Relaxed structures: Ibam Ba2ZnBi2(011) on R3m InSe(0001)

2 cells of Ba2ZnBi2(011) on 8 of InSe(0001), with [100] along [10-10]; the film is strained by +0.3% and −4.6% in the plane and +1.6% along its normal. The learned potential PET-MAD placed the film on the substrate, for up to three pairs of terminations. DFT then relaxed up to 6 Å on each side of the interface, with the rest of the substrate held and the rest of the film rigid, and the same atoms of each slab alone.

The interface (28 Ba, 28 Bi, 48 In, 48 Se and 14 Zn atoms), relaxed in r2SCAN+rVV10:
166
Lattice="0 6.9663 0 -16.088 0 0 0 0 60.48" pbc="T T F"
Se -16.083 0.006 7.162
Se -12.061 0.006 7.162
Se -8.039 0.006 7.162
Se -4.017 0.006 7.162
Se -14.072 3.489 7.162
Se -10.05 3.489 7.162
Se -6.028 3.489 7.162
Se -2.006 3.489 7.162
In -16.083 2.328 8.435
In -12.061 2.328 8.435
In -8.039 2.328 8.435
In -4.017 2.328 8.435
In -14.072 5.812 8.435
In -10.05 5.812 8.435
In -6.028 5.812 8.435
In -2.006 5.812 8.435
In -12.066 2.322 11.231
In -8.044 2.322 11.231
In -4.022 2.322 11.231
In 0 2.322 11.231
In -14.077 5.805 11.231
In -10.055 5.805 11.231
In -6.033 5.805 11.231
In -2.011 5.805 11.231
Se -12.066 0 12.501
Se -8.044 0 12.501
Se -4.022 0 12.501
Se 0 0 12.501
Se -14.077 3.483 12.501
Se -10.055 3.483 12.501
Se -6.033 3.483 12.501
Se -2.011 3.483 12.501
Se -12.066 2.322 15.605
Se -8.044 2.322 15.605
Se -4.022 2.322 15.605
Se 0 2.322 15.605
Se -14.077 5.805 15.605
Se -10.055 5.805 15.605
Se -6.033 5.805 15.605
Se -2.011 5.805 15.605
In -14.077 1.161 16.875
In -10.055 1.161 16.875
In -6.033 1.161 16.875
In -2.011 1.161 16.875
In -12.066 4.644 16.875
In -8.044 4.644 16.875
In -4.022 4.644 16.875
In 0 4.644 16.875
In -14.077 1.161 19.663
In -10.055 1.161 19.663
In -6.033 1.161 19.663
In -2.011 1.161 19.663
In -12.066 4.644 19.663
In -8.044 4.644 19.663
In -4.022 4.644 19.663
In 0 4.644 19.663
Se -12.066 2.322 20.934
Se -8.044 2.322 20.934
Se -4.022 2.322 20.934
Se 0 2.322 20.934
Se -14.077 5.805 20.934
Se -10.055 5.805 20.934
Se -6.033 5.805 20.934
Se -2.011 5.805 20.934
Se -14.077 1.161 24.038
Se -10.055 1.161 24.038
Se -6.033 1.161 24.038
Se -2.011 1.161 24.038
Se -12.066 4.644 24.038
Se -8.044 4.644 24.038
Se -4.022 4.644 24.038
Se 0 4.644 24.038
In -6.037 3.481 25.244
In -8.054 0.01 25.289
In -4.01 0.014 25.306
In -10.081 3.483 25.268
In -1.98 3.481 25.263
In -12.042 6.961 25.319
In -0.01 6.959 25.341
In -14.085 3.456 25.395
In -6.066 3.426 27.996
In -1.904 3.458 28.035
In -15.626 0 28.113
In -12.574 0.024 28.057
In -8.154 0.057 28.097
In -3.955 0.053 28.132
In -10.14 3.496 28.051
In -14.079 3.068 28.335
Se -4.028 4.589 29.214
Se -8.053 4.635 29.296
Se -12.109 4.661 29.346
Se -1.903 1.145 29.375
Se -10.202 1.157 29.354
Se -6.068 1.18 29.437
Se -16.061 4.628 29.394
Se -14.158 1.229 30.465
Ba -8.326 2.726 32.03
Ba -3.699 2.847 32.018
Ba -11.83 6.539 32.086
Ba -0.339 6.544 32.23
Zn -14.105 2.242 32.709
Bi -3.678 6.34 32.652
Zn -6.117 5.456 32.794
Bi -11.539 3.109 33.082
Bi -8.566 6.412 33.193
Bi -0.521 3.191 33.373
Bi -6.056 3.544 34.88
Bi -13.97 0.389 34.968
Zn -8.527 4.684 35.256
Ba -5.654 0.228 35.5
Zn -0.363 1.481 35.463
Ba -13.819 3.963 35.506
Ba -10.42 0.685 36.281
Ba -2.538 4.098 36.395
Bi -10.55 4.129 36.91
Bi -2.442 0.608 36.957
Bi -7.581 0.161 38.298
Bi -15.625 3.644 38.298
Ba -15.289 0.152 38.453
Ba -7.245 3.635 38.453
Zn -1.765 2.196 39.196
Zn -9.809 5.68 39.196
Ba -4.319 0.182 39.924
Ba -12.364 3.665 39.924
Bi -12.04 0.207 40.094
Bi -3.995 3.69 40.094
Bi -1.097 0.706 41.526
Bi -9.141 4.189 41.526
Ba -8.817 0.73 41.693
Ba -0.773 4.213 41.693
Zn -3.327 2.197 42.418
Zn -11.371 5.68 42.418
Ba -13.933 0.758 43.163
Ba -5.889 4.241 43.163
Bi -5.555 0.749 43.323
Bi -13.599 4.232 43.323
Bi -10.727 0.161 44.764
Bi -2.683 3.644 44.764
Ba -2.347 0.152 44.919
Ba -10.391 3.635 44.919
Zn -4.912 2.196 45.662
Zn -12.956 5.68 45.662
Ba -7.466 0.182 46.39
Ba -15.51 3.665 46.39
Bi -15.186 0.207 46.56
Bi -7.142 3.69 46.56
Bi -4.244 0.706 47.992
Bi -12.288 4.189 47.992
Ba -11.963 0.73 48.159
Ba -3.919 4.213 48.159
Zn -6.479 2.205 48.914
Zn -14.523 5.688 48.914
Ba -1.053 0.819 49.56
Ba -9.097 4.303 49.56
Bi -8.66 0.778 49.907
Bi -0.616 4.261 49.907
Bi -13.799 0.175 51.213
Bi -5.755 3.658 51.213
Ba -5.401 0.182 51.405
Ba -13.445 3.665 51.405
Zn -8.114 2.749 52.139
Zn -0.07 6.232 52.139
Ba -10.586 0.225 52.821
Ba -2.542 3.709 52.821
Bi -2.26 0.198 53.202
Bi -10.304 3.681 53.202

The strained slab of Ibam Ba2ZnBi2(011) alone (28 Ba, 28 Bi and 14 Zn atoms), relaxed in r2SCAN+rVV10:
70
Lattice="0 6.9663 0 -16.088 0 0 0 0 34.56" pbc="T T F"
Bi -4.415 0.593 6.659
Bi -12.458 4.075 6.66
Ba -12.258 0.611 6.856
Ba -4.214 4.095 6.856
Zn -14.732 3.114 7.534
Zn -6.688 6.597 7.534
Ba -1.261 0.505 8.348
Ba -9.304 3.989 8.348
Bi -9.056 0.497 8.459
Bi -1.012 3.98 8.459
Bi -14.131 1.085 9.813
Bi -6.086 4.57 9.812
Ba -5.66 1.133 10.18
Ba -13.703 4.615 10.18
Zn -0.231 2.554 10.769
Zn -8.275 6.038 10.769
Ba -10.859 1.06 11.551
Ba -2.815 4.544 11.552
Bi -2.443 1.034 11.735
Bi -10.487 4.516 11.735
Bi -7.61 0.511 13.137
Bi -15.654 3.994 13.137
Ba -15.317 0.502 13.293
Ba -7.273 3.986 13.293
Zn -1.794 2.547 14.035
Zn -9.838 6.03 14.035
Ba -4.348 0.533 14.763
Ba -12.392 4.016 14.763
Bi -12.068 0.558 14.934
Bi -4.024 4.041 14.934
Bi -1.126 1.057 16.365
Bi -9.17 4.54 16.365
Ba -8.846 1.08 16.532
Ba -0.802 4.564 16.532
Zn -3.356 2.548 17.257
Zn -11.4 6.031 17.257
Ba -13.961 1.109 18.002
Ba -5.917 4.592 18.002
Bi -5.584 1.099 18.162
Bi -13.628 4.582 18.162
Bi -10.756 0.511 19.603
Bi -2.712 3.994 19.603
Ba -2.376 0.502 19.759
Ba -10.42 3.986 19.759
Zn -4.941 2.547 20.501
Zn -12.985 6.03 20.501
Ba -7.495 0.533 21.229
Ba -15.539 4.016 21.229
Bi -15.215 0.558 21.399
Bi -7.171 4.041 21.399
Bi -4.272 1.057 22.831
Bi -12.316 4.54 22.831
Ba -11.992 1.08 22.998
Ba -3.948 4.564 22.998
Zn -6.508 2.555 23.753
Zn -14.552 6.039 23.753
Ba -1.082 1.17 24.4
Ba -9.126 4.653 24.4
Bi -8.688 1.129 24.746
Bi -0.644 4.612 24.746
Bi -13.828 0.525 26.052
Bi -5.784 4.008 26.052
Ba -5.43 0.533 26.244
Ba -13.474 4.016 26.244
Zn -8.142 3.099 26.978
Zn -0.098 6.582 26.978
Ba -10.615 0.576 27.66
Ba -2.571 4.059 27.66
Bi -2.289 0.549 28.041
Bi -10.333 4.032 28.041
